Relaxed point defects in CaB2Ge2O8 (Pnma)

Each is one defect in a periodic cell, named by the atoms that it adds and removes. Nearby atoms may have rearranged, and its site needn't be the most stable one. Unless it was free, the lattice is the bulk crystal's, which may come from another functional.

One interstitial Ge atom (B16Ca8Ge17O64, charge +1, atomic moments summing to 0.7 μB), loosely relaxed in r2SCAN:
105
Lattice="-8.0977 -7.9656 0 8.0977 -7.9656 0 0 -7.9656 9.0074" pbc="T T T"
Ca 3.055 -5.973 0.447
O 5.476 -5.974 0.385
O 1.571 -11.917 0.548
O -6.526 -7.995 0.55
O 1.575 -7.923 0.533
O -2.641 -5.974 0.531
O 1.574 -4.023 0.533
B -2.033 -12.619 0.629
B 6.065 -7.294 0.629
Ca -5.061 -5.973 0.602
B -2.039 -7.289 0.713
B -2.038 -4.66 0.712
O -3.168 -11.66 1.028
O 4.93 -8.254 1.028
O 4.998 -11.659 1.142
O -3.099 -8.255 1.142
O -0.385 -9.946 1.496
O -0.384 -2.001 1.498
Ge 0.326 -16.342 1.719
O -1.004 -15.202 1.657
O -1.005 -12.676 1.656
Ge 0.325 -11.536 1.717
Ge 0.344 -8.368 1.707
O -0.976 -7.223 1.719
O -0.976 -4.725 1.719
Ge 0.344 -3.58 1.707
Ge -3.662 -11.323 2.666
Ge 4.436 -8.59 2.667
O 3.05 -15.163 2.78
O 3.05 -12.716 2.779
Ge 4.372 -11.581 2.779
Ge -3.726 -8.333 2.78
O -4.889 -12.663 2.925
O 3.515 -10.034 2.923
O -4.583 -9.88 2.923
O 3.209 -7.251 2.925
Ge -3.457 -13.94 3.343
O -7.094 -11.635 3.345
O 1.004 -8.279 3.345
O 0.862 -16.072 3.386
O 0.862 -11.807 3.384
B 2.053 -15.258 3.83
Ca -0.669 -13.94 3.81
B 2.052 -12.62 3.829
O -2.429 -16.193 3.855
B -6.125 -12.598 3.868
O -2.428 -11.685 3.854
B 1.973 -7.316 3.868
Ca -1.031 -5.974 3.869
O 1.413 -5.974 3.907
O 5.621 -11.875 3.974
O -2.478 -8.037 3.975
O 1.587 -13.939 4.225
O 2.546 -16.071 4.97
O 2.545 -11.807 4.97
O -5.7 -11.993 5.114
O 2.399 -7.921 5.114
O -1.383 -17.925 5.207
Ca 0.998 -17.933 5.179
B -2.045 -16.625 5.23
O -3.655 -13.939 5.201
B -2.045 -11.253 5.229
O -1.383 -9.953 5.207
Ca 0.998 -9.944 5.179
B 6.092 -11.269 5.269
B -2.005 -8.643 5.27
O -1.023 -15.579 5.604
O -1.022 -12.298 5.604
O 7.151 -12.274 5.632
O -0.947 -7.638 5.633
O 4.366 -13.939 5.821
O -3.16 -16.579 6.161
Ge 3.692 -15.523 6.188
Ge 3.691 -12.355 6.188
O -3.16 -11.299 6.159
O 5.018 -11.221 6.248
O -3.078 -8.692 6.25
Ge -4.443 -15.349 6.266
Ge -4.443 -12.53 6.265
Ge -0.323 -20.329 7.282
O 0.992 -19.176 7.298
O 0.932 -16.65 7.283
Ge -0.39 -15.502 7.253
Ge -0.389 -12.376 7.253
O 0.932 -11.227 7.282
O 0.993 -8.7 7.299
Ge -0.322 -7.548 7.283
O 0.401 -21.904 7.596
O 0.351 -13.939 7.559
O 3.049 -15.588 7.82
O 3.048 -12.289 7.819
O -4.927 -15.723 7.947
O -4.928 -12.155 7.946
B 2.038 -19.199 8.311
Ca 4.989 -18.007 8.288
Ca -3.109 -17.838 8.289
B -6.06 -16.644 8.312
B 2.002 -16.574 8.275
B 2.002 -11.303 8.275
O -1.551 -19.865 8.443
O 6.547 -15.98 8.443
O -5.489 -17.973 8.479
O 2.609 -17.87 8.479
O -1.581 -15.932 8.47
O -1.581 -11.947 8.47

O in place of one Ca atom (B16Ca7Ge16O65, charge +2), loosely relaxed in r2SCAN:
104
Lattice="-8.0977 -7.9656 0 8.0977 -7.9656 0 0 -7.9656 9.0074" pbc="T T T"
O -5.455 -5.988 0.282
O 1.627 -7.871 0.51
O 5.502 -5.975 0.499
O 1.637 -4.061 0.513
O 1.619 -11.863 0.559
O -6.458 -8.083 0.578
B -2.016 -12.622 0.688
B -1.851 -7.9 0.739
B 6.081 -7.294 0.685
Ca 3.159 -5.975 0.656
B -1.852 -4.045 0.731
O -3.117 -11.676 1.112
O 5.022 -11.54 1.137
O -3.08 -8.367 1.139
O 4.985 -8.239 1.117
O -4.654 -5.989 1.137
O -0.313 -9.923 1.435
O -0.322 -2.032 1.446
O -0.949 -7.311 1.577
O -0.948 -4.647 1.558
Ge 0.356 -16.359 1.728
O -0.954 -15.208 1.681
O -0.961 -12.673 1.691
Ge 0.357 -11.529 1.725
Ge 0.49 -8.387 1.733
Ge 0.486 -3.569 1.732
O -5.017 -12.69 2.808
Ge -3.688 -11.551 2.773
Ge 4.421 -11.483 2.813
Ge -3.68 -8.432 2.814
Ge 4.412 -8.37 2.777
O 3.086 -7.227 2.811
O 3.145 -15.198 2.89
O 3.15 -12.682 2.89
O -4.436 -9.982 3.085
O 3.661 -9.936 3.09
O 0.95 -16.223 3.376
O -7.163 -11.704 3.4
O 0.956 -11.654 3.372
O 0.944 -8.226 3.401
B 1.988 -15.255 3.807
Ca -0.989 -13.942 3.834
B -6.056 -12.642 3.829
B 1.992 -12.624 3.804
B 2.045 -7.281 3.83
O -2.438 -15.93 3.942
O -2.441 -11.956 3.939
O 5.736 -11.905 3.894
O -2.369 -8.005 3.896
Ca -0.947 -5.972 3.934
O 1.408 -13.938 3.961
O 1.437 -5.979 4.011
O -1.365 -17.9 5.044
O 2.47 -15.924 5.041
O 2.47 -11.954 5.042
O -1.367 -9.98 5.031
Ca 1.01 -17.942 5.147
O -5.613 -11.955 5.058
Ca 1.011 -9.941 5.148
O 2.487 -7.965 5.062
B -2 -16.596 5.2
B -2.001 -11.283 5.193
B 6.147 -11.257 5.183
B -1.951 -8.658 5.18
O -0.952 -15.597 5.638
O -0.95 -12.279 5.633
O 7.198 -12.228 5.626
O -0.898 -7.689 5.622
O 4.482 -13.941 5.82
O -3.651 -13.939 6.023
O 5.035 -11.219 6.127
O -3.061 -8.697 6.126
O -3.071 -16.678 6.177
Ge -4.381 -15.519 6.244
Ge 3.742 -15.491 6.181
Ge -4.381 -12.358 6.244
Ge 3.741 -12.391 6.179
O -3.07 -11.199 6.168
Ge -0.311 -20.325 7.283
O 0.986 -19.144 7.314
O 1.021 -16.586 7.27
Ge -0.365 -15.531 7.279
Ge -0.367 -12.345 7.275
O 1.021 -11.292 7.27
O 0.981 -8.735 7.326
Ge -0.316 -7.555 7.281
O 0.404 -21.907 7.545
O 3.188 -15.623 7.847
O 0.113 -13.937 7.811
O 3.182 -12.271 7.843
O -4.928 -15.765 7.898
O -4.92 -12.099 7.895
Ca -3.14 -18.063 8.247
B 2.052 -19.188 8.311
Ca 4.937 -17.785 8.251
B -6.043 -16.662 8.312
B 2.069 -16.537 8.279
B 2.074 -11.345 8.272
O -1.562 -19.908 8.45
O -1.596 -16.153 8.423
O 6.529 -15.94 8.446
O -1.598 -11.715 8.416
O -5.464 -17.993 8.483
O 2.615 -17.853 8.512

O in place of one Ca atom (B16Ca7Ge16O65, charge -2), loosely relaxed in r2SCAN:
104
Lattice="-8.0977 -7.9656 0 8.0977 -7.9656 0 0 -7.9656 9.0074" pbc="T T T"
O -2.454 -5.944 0.384
O 1.588 -11.901 0.511
O 1.439 -7.827 0.497
O 5.447 -5.978 0.627
O 1.582 -3.992 0.564
B -2.015 -12.637 0.715
B 6.106 -7.313 0.706
B -2.015 -7.235 0.718
Ca 3.067 -5.94 0.659
B -1.986 -4.645 0.709
O -3.08 -11.619 1.104
O 5.068 -8.323 1.146
O -3.116 -8.203 1.139
O 5.053 -11.651 1.168
O -0.365 -9.961 1.539
O -5.825 -7.451 1.582
Ge 0.553 -16.201 1.702
O -0.904 -15.189 1.672
O -0.96 -12.664 1.72
Ge 0.396 -11.551 1.701
Ge 0.312 -8.355 1.735
O -0.925 -4.692 1.737
O -0.209 -1.894 1.653
O -1.022 -7.226 1.81
Ge 0.375 -3.52 1.76
O 3.079 -7.255 2.662
O -4.971 -12.683 2.803
Ge 4.394 -11.604 2.782
Ge -3.662 -11.523 2.763
Ge -3.659 -8.373 2.776
Ge 4.402 -8.418 2.773
O 2.931 -15.308 2.888
O 3.145 -12.799 2.957
O 3.675 -10.002 3.032
O -4.394 -9.945 3.046
O -7.112 -11.697 3.408
O 0.986 -11.719 3.354
O 0.966 -8.236 3.37
O 0.787 -16.147 3.541
B 2.088 -7.299 3.743
Ca -0.961 -13.978 3.81
B -6.026 -12.629 3.817
B 2.057 -12.647 3.864
O -2.441 -11.956 3.941
O -2.503 -15.904 3.975
B 1.845 -15.286 4.01
O 5.641 -11.93 3.999
O -2.577 -7.849 4.038
Ca -0.931 -5.954 3.951
O 1.503 -5.991 4.003
O 1.415 -13.932 4.175
O 2.692 -8.013 4.874
O -5.562 -11.929 5.047
Ca 0.968 -10.013 5.006
O -1.449 -9.906 4.955
O -1.42 -17.877 5.051
O 2.492 -15.97 5.109
O 2.471 -11.894 5.095
Ca 0.943 -17.979 5.168
B -2.029 -16.565 5.228
B -1.985 -11.25 5.174
B 6.099 -11.24 5.232
B -2.034 -8.599 5.27
O -0.869 -12.177 5.584
O 7.202 -12.166 5.647
O -0.987 -15.568 5.656
O -1.022 -7.65 5.718
O 4.411 -13.917 5.935
O -3.686 -13.918 5.992
O -3.058 -16.629 6.244
Ge -4.413 -15.502 6.24
O -2.997 -11.233 6.192
O 5.039 -11.193 6.248
O -3.136 -8.748 6.232
Ge 3.719 -15.492 6.284
Ge -4.368 -12.327 6.279
Ge 3.712 -12.333 6.252
O 1.102 -8.744 6.83
Ge -0.279 -20.358 7.296
O 1.006 -19.156 7.297
O 0.966 -16.616 7.268
Ge -0.383 -15.497 7.306
Ge -0.378 -12.329 7.275
O 0.975 -11.234 7.312
O 0.451 -21.934 7.368
Ge -0.224 -7.648 7.373
O 0.307 -13.912 7.595
O -5.022 -15.752 7.848
O 3.07 -15.55 7.916
O 3.112 -12.255 7.903
O -4.852 -11.949 7.898
B -6.14 -16.681 8.041
B 2.059 -19.162 8.336
B 1.976 -16.522 8.319
B 2.013 -11.294 8.312
Ca 4.954 -17.976 8.397
Ca -3.141 -17.834 8.364
O 6.429 -15.842 8.388
O -1.544 -19.984 8.459
O -5.524 -17.94 8.466
O -1.509 -11.816 8.512
O 2.559 -17.797 8.591
O -1.498 -16.018 8.558
O -7.189 -16.122 8.921

O in place of one Ca atom (B16Ca7Ge16O65, charge -4), loosely relaxed in r2SCAN:
104
Lattice="-8.0977 -7.9656 0 8.0977 -7.9656 0 0 -7.9656 9.0074" pbc="T T T"
O -6.947 -7.947 0.064
O 5.358 -5.997 0.414
O 1.551 -8.135 0.521
O -2.416 -5.972 0.533
B -2.131 -12.636 0.646
O 1.75 -11.484 0.65
B 5.968 -7.33 0.643
O 1.543 -4.013 0.559
Ca 2.999 -5.981 0.66
B -1.948 -7.295 0.75
B -1.949 -4.651 0.763
O -3.244 -11.666 1.028
O 4.842 -8.293 1.002
O 5.074 -11.639 1.17
O -3.017 -8.27 1.189
O -0.092 -1.708 1.574
Ge 0.494 -15.711 1.694
O -1.233 -15.286 1.737
O -1.203 -12.641 1.715
Ge 0.516 -12.119 1.707
O -0.322 -10.255 1.721
Ge 0.343 -8.663 1.721
O -0.846 -7.33 1.71
O 0.941 -13.922 1.823
O -0.87 -4.614 1.759
Ge 0.386 -3.349 1.75
Ge -3.622 -11.53 2.747
Ge 4.41 -8.408 2.713
O 3.089 -7.241 2.712
O 3.029 -15.271 2.839
O -4.951 -12.682 2.822
Ge 4.382 -11.585 2.775
Ge -3.685 -8.335 2.807
O 3.142 -12.757 2.98
O 3.688 -9.977 3.039
O -4.329 -9.962 3.077
O 0.988 -8.279 3.35
O -7.07 -11.622 3.383
O 0.857 -16.011 3.454
O 0.917 -11.896 3.464
B 2.05 -7.302 3.732
Ca -0.751 -13.932 3.781
B -6.035 -12.614 3.787
Ca -0.913 -6.007 3.822
O -2.522 -15.929 3.949
B 2.064 -15.276 3.922
O 1.448 -5.977 3.921
B 2.096 -12.673 3.957
O -2.444 -11.961 3.977
O 5.653 -11.927 3.967
O -2.462 -7.917 4.02
O 1.7 -13.975 4.468
O -1.389 -17.895 5.018
O 2.579 -16.148 5.039
Ca 0.967 -10.005 4.995
O 2.575 -7.954 4.952
Ca 0.995 -17.945 5.124
O -5.605 -11.984 5.07
O 2.544 -11.783 5.101
O -1.414 -9.948 5.063
B -2.02 -16.587 5.175
B -2.005 -11.278 5.214
B 6.116 -11.263 5.195
B -1.984 -8.604 5.278
O -0.985 -15.575 5.61
O -0.928 -12.249 5.648
O 7.215 -12.204 5.598
O -0.932 -7.665 5.709
O 4.406 -13.933 5.912
O -3.654 -13.941 5.994
O -3.053 -16.673 6.187
Ge -4.383 -15.524 6.221
Ge 3.704 -15.519 6.236
O -3.058 -11.233 6.214
O 5.078 -11.217 6.234
Ge -4.397 -12.373 6.289
Ge 3.732 -12.341 6.259
O -3.066 -8.695 6.266
O 1.088 -8.781 6.997
O 0.936 -16.649 7.225
Ge -0.34 -20.342 7.274
O 0.965 -19.184 7.339
Ge -0.395 -15.523 7.269
Ge -0.351 -12.367 7.306
O 0.989 -11.257 7.309
O 0.408 -21.909 7.443
Ge -0.212 -7.626 7.379
O 0.312 -13.958 7.642
O -4.909 -15.839 7.849
O 2.98 -15.482 7.838
O 3.118 -12.251 7.907
O -4.964 -12.187 7.914
O 2.738 -17.833 8.181
B -6.086 -16.671 8.155
B 2.023 -16.586 8.221
B 2.099 -19.177 8.303
B 2.013 -11.309 8.342
O -1.611 -19.949 8.419
Ca 5.053 -17.996 8.351
Ca -3.149 -17.824 8.384
O 6.497 -15.949 8.418
O -1.555 -16.011 8.485
O -1.514 -11.871 8.514
O -5.535 -17.957 8.561

O in place of one Ca atom (B16Ca7Ge16O65, charge +1, atomic moments summing to 0.8 μB), loosely relaxed in r2SCAN:
104
Lattice="-8.0977 -7.9656 0 8.0977 -7.9656 0 0 -7.9656 9.0074" pbc="T T T"
O 1.555 -11.92 0.485
O -6.517 -8.059 0.52
O 1.579 -7.782 0.523
O 5.523 -5.977 0.488
O 1.611 -4.113 0.533
B -1.995 -12.625 0.688
B 6.102 -7.295 0.686
O -4.166 -5.997 0.742
Ca 3.184 -5.97 0.678
B -1.884 -7.945 0.771
B -1.882 -4.004 0.756
O -3.121 -11.691 1.106
O 4.985 -8.233 1.113
O 5.027 -11.455 1.185
O -3.076 -8.468 1.186
O -0.29 -9.922 1.437
O -0.316 -2.031 1.465
O -0.991 -7.325 1.6
O -0.981 -4.633 1.572
Ge 0.379 -16.348 1.72
O -0.954 -15.214 1.693
O -0.959 -12.662 1.7
Ge 0.389 -11.542 1.705
Ge 0.474 -8.376 1.738
Ge 0.471 -3.572 1.738
O 3.098 -15.212 2.845
O -5.003 -12.694 2.824
O 3.112 -12.678 2.843
Ge -3.675 -11.552 2.775
Ge 4.426 -8.367 2.778
O 3.092 -7.232 2.818
Ge 4.37 -11.502 2.852
Ge -3.74 -8.421 2.854
O -4.434 -10.006 3.137
O 3.673 -9.918 3.141
O 0.931 -16.203 3.387
O -7.148 -11.679 3.401
O 0.947 -11.674 3.372
O 0.955 -8.25 3.402
B 2.026 -15.256 3.808
Ca -0.916 -13.942 3.813
B -6.068 -12.647 3.815
B 2.032 -12.626 3.8
B 2.03 -7.277 3.813
O -2.431 -15.909 3.943
O -2.424 -11.971 3.928
O 5.703 -11.921 3.922
O -2.411 -7.99 3.924
O 1.399 -5.98 3.944
O 1.45 -13.939 4.028
Ca -0.997 -5.976 3.956
O -1.376 -17.906 5.036
O -1.374 -9.97 5.015
Ca 1.005 -17.911 5.145
O 2.469 -15.962 5.062
O -5.647 -12.001 5.074
O 2.473 -11.918 5.055
Ca 1.005 -9.975 5.142
O 2.457 -7.92 5.074
B -2.002 -16.599 5.188
B -1.998 -11.279 5.17
B 6.135 -11.266 5.198
B -1.969 -8.651 5.19
O -0.953 -12.27 5.634
O 7.194 -12.227 5.637
O -0.907 -7.688 5.628
O -0.964 -15.603 5.65
O 4.462 -13.944 5.833
O -3.07 -11.19 6.134
O -3.08 -16.686 6.154
Ge -4.387 -15.532 6.233
Ge 3.725 -15.499 6.189
O -3.674 -13.931 6.154
Ge 3.725 -12.389 6.182
Ge -4.391 -12.327 6.241
O 5.038 -11.23 6.165
O -3.059 -8.691 6.165
Ge -0.283 -20.318 7.292
O 0.994 -19.111 7.284
O 0.991 -16.559 7.306
Ge -0.409 -15.534 7.301
Ge -0.415 -12.337 7.291
O 0.987 -11.314 7.305
O 0.988 -8.759 7.29
Ge -0.299 -7.561 7.284
O 0.435 -21.909 7.498
O 0.02 -13.933 7.847
O -4.888 -15.902 7.893
O 3.171 -15.612 7.865
O 3.155 -12.297 7.851
O -4.868 -11.921 7.886
B 2.011 -19.135 8.346
Ca -3.177 -18.08 8.266
Ca 4.874 -17.776 8.269
B -6.092 -16.713 8.342
B 2.032 -16.491 8.317
B 2.045 -11.384 8.294
O -1.641 -16.164 8.443
O -1.647 -11.705 8.43
O -1.539 -19.904 8.454
O -5.507 -18.037 8.532
O 6.551 -15.948 8.452
O 2.54 -17.799 8.619
O -4.872 -13.968 8.797

O in place of one Ca atom (B16Ca7Ge16O65, charge -1, atomic moments summing to 0.9 μB), loosely relaxed in r2SCAN:
104
Lattice="-8.0977 -7.9656 0 8.0977 -7.9656 0 0 -7.9656 9.0074" pbc="T T T"
O -2.456 -5.992 0.317
O 1.614 -11.856 0.54
O 1.488 -7.876 0.497
O 5.473 -5.961 0.503
O -6.517 -8.339 0.606
O 1.594 -3.905 0.573
B -2.015 -12.609 0.696
B -1.998 -7.273 0.657
B 6.051 -7.29 0.691
Ca 3.063 -5.97 0.661
B -2.005 -4.699 0.666
O 5.022 -11.716 1.141
O -3.108 -11.647 1.107
O -3.11 -8.243 1.072
O 4.962 -8.242 1.105
O -0.383 -9.969 1.526
O -0.533 -2.016 1.645
Ge 0.289 -16.395 1.742
O -0.982 -15.188 1.692
O 2.696 -14.522 1.66
O -0.958 -12.675 1.696
Ge 0.394 -11.547 1.722
Ge 0.325 -8.377 1.724
O -0.935 -4.771 1.687
Ge 0.318 -3.553 1.734
O -1.021 -7.257 1.761
Ge -3.616 -8.4 2.709
O 3.006 -15.23 2.795
O -5.002 -12.683 2.798
Ge 4.426 -11.589 2.772
Ge -3.698 -11.517 2.756
Ge 4.393 -8.419 2.764
O 3.081 -7.251 2.786
O 3.677 -10.002 3.016
O -4.408 -9.925 3.039
O 3.184 -12.759 3.059
O 0.855 -16.193 3.418
O -7.15 -11.676 3.378
O 0.976 -11.688 3.378
O 0.945 -8.249 3.371
Ca -0.997 -13.922 3.838
B -6.065 -12.623 3.803
B 2.031 -7.306 3.801
O -2.471 -15.957 3.941
B 1.869 -15.267 3.904
B 2.028 -12.616 3.888
O -2.454 -11.932 3.923
O 5.714 -11.887 3.949
Ca -0.954 -5.932 3.868
O -2.546 -7.89 3.989
O 1.445 -5.978 3.992
O 1.394 -13.948 4.097
O 2.529 -15.982 4.981
O -5.601 -11.926 5.034
O -1.437 -9.915 4.985
O 2.492 -7.995 5.032
O -1.399 -17.889 5.112
Ca 0.972 -9.954 5.149
Ca 0.97 -17.981 5.158
B -2.031 -16.575 5.225
O 2.381 -11.921 5.153
B -2.007 -11.253 5.175
B 6.104 -11.256 5.228
B -2.034 -8.613 5.225
O -0.985 -15.569 5.627
O -0.913 -12.2 5.592
O -0.971 -7.647 5.637
O 7.186 -12.214 5.657
O -3.73 -13.93 5.931
O 4.403 -13.929 5.866
O -3.089 -16.628 6.216
Ge 3.699 -15.495 6.224
Ge 3.686 -12.364 6.239
O -3.046 -11.216 6.168
O 5.006 -11.215 6.202
O -3.097 -8.701 6.224
Ge -4.441 -15.501 6.281
Ge -4.395 -12.341 6.258
O 0.993 -16.619 7.226
Ge -0.298 -20.315 7.306
O 1.013 -19.155 7.296
Ge -0.358 -15.502 7.268
Ge -0.374 -12.346 7.265
O 0.962 -11.227 7.312
O 0.956 -8.73 7.283
Ge -0.34 -7.555 7.285
O 0.379 -21.908 7.558
O 0.328 -13.921 7.58
O -5.019 -15.703 7.906
O 3.07 -15.541 7.862
O 3.074 -12.347 7.887
O -4.872 -12.012 7.891
B 2.076 -19.172 8.331
Ca -3.043 -17.892 8.327
B -6.038 -16.684 8.278
B 2.006 -16.532 8.279
B 2.045 -11.31 8.273
O 2.712 -10.035 8.31
Ca 4.963 -18.02 8.385
O -1.551 -19.892 8.466
O 2.605 -17.808 8.517
O -1.47 -16.051 8.511
O 6.53 -15.949 8.474
O -1.527 -11.849 8.49

O in place of one Ca atom (B16Ca7Ge16O65, charge -3, atomic moments summing to 0.8 μB), loosely relaxed in r2SCAN:
104
Lattice="-8.0977 -7.9656 0 8.0977 -7.9656 0 0 -7.9656 9.0074" pbc="T T T"
O 5.442 -5.998 0.446
O -6.466 -8.116 0.515
O 1.617 -8.116 0.531
O -2.47 -5.991 0.486
O 1.537 -4.052 0.531
B -2.084 -12.625 0.677
O 1.768 -11.182 0.686
B -1.975 -7.302 0.712
B 6.047 -7.313 0.654
Ca 3.052 -5.989 0.671
B -1.992 -4.688 0.743
O 4.935 -8.269 1.041
O -3.222 -11.695 1.052
O 5.063 -11.656 1.169
O -3.022 -8.286 1.167
O -0.319 -1.927 1.545
O 0.929 -13.615 1.569
Ge 0.414 -16.226 1.714
O -1.052 -15.247 1.685
O -1.137 -12.624 1.746
Ge 0.493 -11.799 1.732
O -0.412 -10.149 1.697
Ge 0.36 -8.587 1.693
O -0.859 -7.302 1.667
Ge 0.363 -3.524 1.739
O -0.924 -4.713 1.766
Ge 4.428 -8.406 2.73
O -4.984 -12.681 2.826
Ge 4.36 -11.595 2.77
Ge -3.671 -11.513 2.753
Ge -3.72 -8.336 2.768
O 3.113 -7.239 2.778
O 3.094 -15.162 2.902
O 3.025 -12.672 2.89
O -4.418 -9.947 3.016
O 3.723 -9.968 3.067
O 0.989 -8.288 3.336
O 0.886 -16.052 3.412
O -7.097 -11.624 3.381
O 0.871 -11.758 3.508
Ca -0.736 -13.913 3.754
B -6.059 -12.624 3.804
B 2.03 -7.308 3.756
Ca -0.968 -6.028 3.813
O -2.431 -15.931 3.891
B 2.071 -15.232 3.892
B 2.039 -12.601 3.928
O 1.416 -5.982 3.915
O 5.606 -11.971 3.986
O -2.481 -11.936 3.968
O -2.457 -8.008 3.975
O 1.6 -13.932 4.358
O -1.387 -17.926 4.995
O 2.531 -16.088 5.048
O 2.476 -7.946 5.026
B -1.998 -16.596 5.141
O -5.642 -11.993 5.087
O 2.554 -11.785 5.084
O -1.408 -9.987 5.106
Ca 0.986 -9.955 5.106
Ca 1.01 -17.941 5.177
B -2.037 -11.308 5.227
B 6.11 -11.283 5.201
B -1.999 -8.657 5.232
O -0.948 -15.61 5.585
O 7.205 -12.233 5.618
O -0.902 -7.701 5.623
O -0.994 -12.307 5.65
O 4.423 -13.942 5.845
O -3.709 -13.942 6.003
O -3.059 -16.672 6.116
Ge -4.398 -15.54 6.237
Ge 3.71 -15.513 6.215
Ge 3.741 -12.363 6.234
O -3.099 -11.24 6.222
Ge -4.445 -12.375 6.331
O 5.084 -11.23 6.256
O -3.046 -8.676 6.257
O 0.945 -16.621 7.248
Ge -0.32 -20.327 7.293
Ge -0.401 -15.518 7.254
Ge -0.371 -12.385 7.291
O 0.976 -11.277 7.276
O 1.016 -8.748 7.266
Ge -0.283 -7.579 7.279
O 0.959 -19.149 7.354
O 0.405 -21.915 7.479
O 0.306 -13.962 7.642
O 3.004 -15.433 7.824
O -4.87 -15.883 7.868
O 3.084 -12.356 7.869
O -5.005 -12.161 7.961
O 2.786 -17.776 8.084
B 2.056 -16.538 8.199
B 2.114 -19.082 8.314
B -6.014 -16.7 8.301
B 2.028 -11.365 8.287
Ca 5.076 -18.006 8.358
Ca -3.111 -17.843 8.366
O 6.564 -15.965 8.441
O -1.574 -19.928 8.456
O -1.571 -16.016 8.453
O -1.503 -11.885 8.529
O 2.641 -10.087 8.47

O in place of one B atom (B15Ca8Ge16O65, charge +1), loosely relaxed in r2SCAN:
104
Lattice="-8.0977 -7.9656 0 8.0977 -7.9656 0 0 -7.9656 9.0074" pbc="T T T"
O -6.495 -7.991 0.548
O 1.584 -7.933 0.53
Ca -5.042 -5.983 0.528
O 5.528 -5.97 0.509
O 1.543 -4.017 0.499
O 1.574 -11.922 0.555
O -2.665 -5.98 0.555
Ca 3.079 -5.957 0.608
B -1.987 -12.638 0.746
B -2.032 -7.273 0.672
B 6.095 -7.294 0.728
B -2.133 -4.664 0.879
O -3.083 -11.669 1.12
O -3.1 -8.264 1.094
O 4.986 -8.212 1.099
O -0.442 -9.887 1.331
O 4.851 -11.806 1.427
O -0.404 -2.028 1.365
Ge 0.269 -11.464 1.637
Ge 0.32 -16.395 1.662
Ge 0.355 -8.353 1.707
O -0.975 -7.219 1.667
Ge 0.334 -3.592 1.708
O -0.969 -15.221 1.786
O -0.987 -12.679 1.822
O -0.995 -4.725 1.795
O 2.938 -12.808 2.716
O 3.503 -9.926 2.74
Ge 4.331 -8.399 2.723
O -5.001 -12.669 2.774
Ge -3.688 -11.522 2.771
Ge -3.53 -8.411 2.766
O 3.074 -7.185 2.771
O 3.115 -15.345 2.907
Ge 4.197 -11.485 3.149
O -4.354 -9.93 3.068
O 1.003 -16.469 3.321
O 1.048 -13.863 3.302
O -7.112 -11.622 3.345
O 0.862 -11.288 3.312
O 0.922 -8.202 3.365
O 1.786 -12.878 3.638
B 2.197 -15.924 3.737
B -6.06 -12.602 3.777
B 2.019 -7.249 3.773
Ca -1.348 -13.94 3.938
Ca -0.93 -5.969 3.853
O -2.553 -16.035 3.953
O -2.507 -11.894 4.012
O -2.376 -7.933 3.975
O 1.429 -5.937 3.961
O 5.624 -11.964 4.085
O 3.111 -11.292 4.858
O -5.586 -11.944 5.036
O 2.49 -7.925 5.019
O -1.397 -17.951 5.076
O 2.435 -16.147 5.075
O -1.386 -9.92 5.106
Ca 0.917 -18.091 5.235
B -2.046 -16.668 5.214
Ca 1.084 -9.894 5.166
B 6.184 -11.329 5.303
B -2.02 -11.217 5.269
B -1.959 -8.593 5.26
O -1.004 -15.634 5.599
O 7.342 -12.244 5.619
O 4.078 -13.886 5.651
O -1.01 -12.24 5.696
O -0.904 -7.617 5.675
O -3.637 -13.935 5.948
O -3.116 -16.747 6.2
Ge -4.377 -15.524 6.213
Ge 3.676 -15.494 6.204
Ge -4.369 -12.345 6.238
Ge 3.777 -12.223 6.189
O -3.046 -8.596 6.234
O -3.096 -11.142 6.253
O 5.303 -11.388 6.46
Ge -0.272 -20.364 7.318
O 1.021 -19.186 7.315
O 0.921 -16.658 7.307
Ge -0.385 -15.492 7.252
O 0.948 -11.242 7.262
O 1.012 -8.719 7.3
Ge -0.291 -7.554 7.321
Ge -0.446 -12.32 7.373
O 0.465 -21.927 7.636
O 0.296 -13.908 7.57
O 3.052 -15.58 7.833
O 3.076 -12.26 7.806
O -4.963 -15.655 7.872
O -4.947 -12.214 7.906
B 2.063 -19.208 8.318
B -6.029 -16.637 8.294
B 2.005 -16.576 8.284
B 2.017 -11.295 8.263
Ca -3.006 -17.93 8.385
O -1.626 -15.899 8.419
O -5.449 -17.956 8.462
Ca 5.004 -17.959 8.486
O 2.634 -17.882 8.469
O 6.618 -15.961 8.532
O -1.378 -19.895 8.599
O -1.653 -11.897 8.605
